Relaxed structures: LiScSTe

Biaxial strain was applied to LiScSTe in the (001) plane. Positive strain is tensile. Indices refer to the conventional cell of the ordered crystal (Pmm2). The atoms and the rest of the lattice relaxed, so that the only stress is the imposed one.

LiScSTe (Pmm2), -1% biaxial strain in the (001) plane, relaxed in PBEsol (GPAW):
{"group": "Pmm2", "cell": {"a": 4.133, "b": 4.917, "c": 4.22}, "sites": [["Li", "1a", 0, 0, 0.5985], ["S", "1c", 0.5, 0, 0.3074], ["Sc", "1d", 0.5, 0.5, 0.3519], ["Te", "1b", 0, 0.5, 0.8494]]}

LiScSTe (Pmm2), -2% biaxial strain in the (001) plane, relaxed in PBEsol (GPAW):
{"group": "Pmm2", "cell": {"a": 4.091, "b": 4.868, "c": 4.261}, "sites": [["Li", "1a", 0, 0, 0.597], ["S", "1c", 0.5, 0, 0.304], ["Sc", "1d", 0.5, 0.5, 0.3555], ["Te", "1b", 0, 0.5, 0.8508]]}

LiScSTe (Pmm2), -3% biaxial strain in the (001) plane, relaxed in PBEsol (GPAW):
{"group": "Pmm2", "cell": {"a": 4.049, "b": 4.818, "c": 4.302}, "sites": [["Li", "1a", 0, 0, 0.5954], ["S", "1c", 0.5, 0, 0.3002], ["Sc", "1d", 0.5, 0.5, 0.3594], ["Te", "1b", 0, 0.5, 0.8523]]}

LiScSTe (Pmm2), -3% biaxial strain in the (001) plane, other dimensions held, relaxed in PBEsol (GPAW):
{"group": "Pmm2", "cell": {"a": 4.049, "b": 4.818, "c": 4.182}, "sites": [["Li", "1a", 0, 0, 0.5962], ["S", "1c", 0.5, 0, 0.2968], ["Sc", "1d", 0.5, 0.5, 0.3596], ["Te", "1b", 0, 0.5, 0.8547]]}
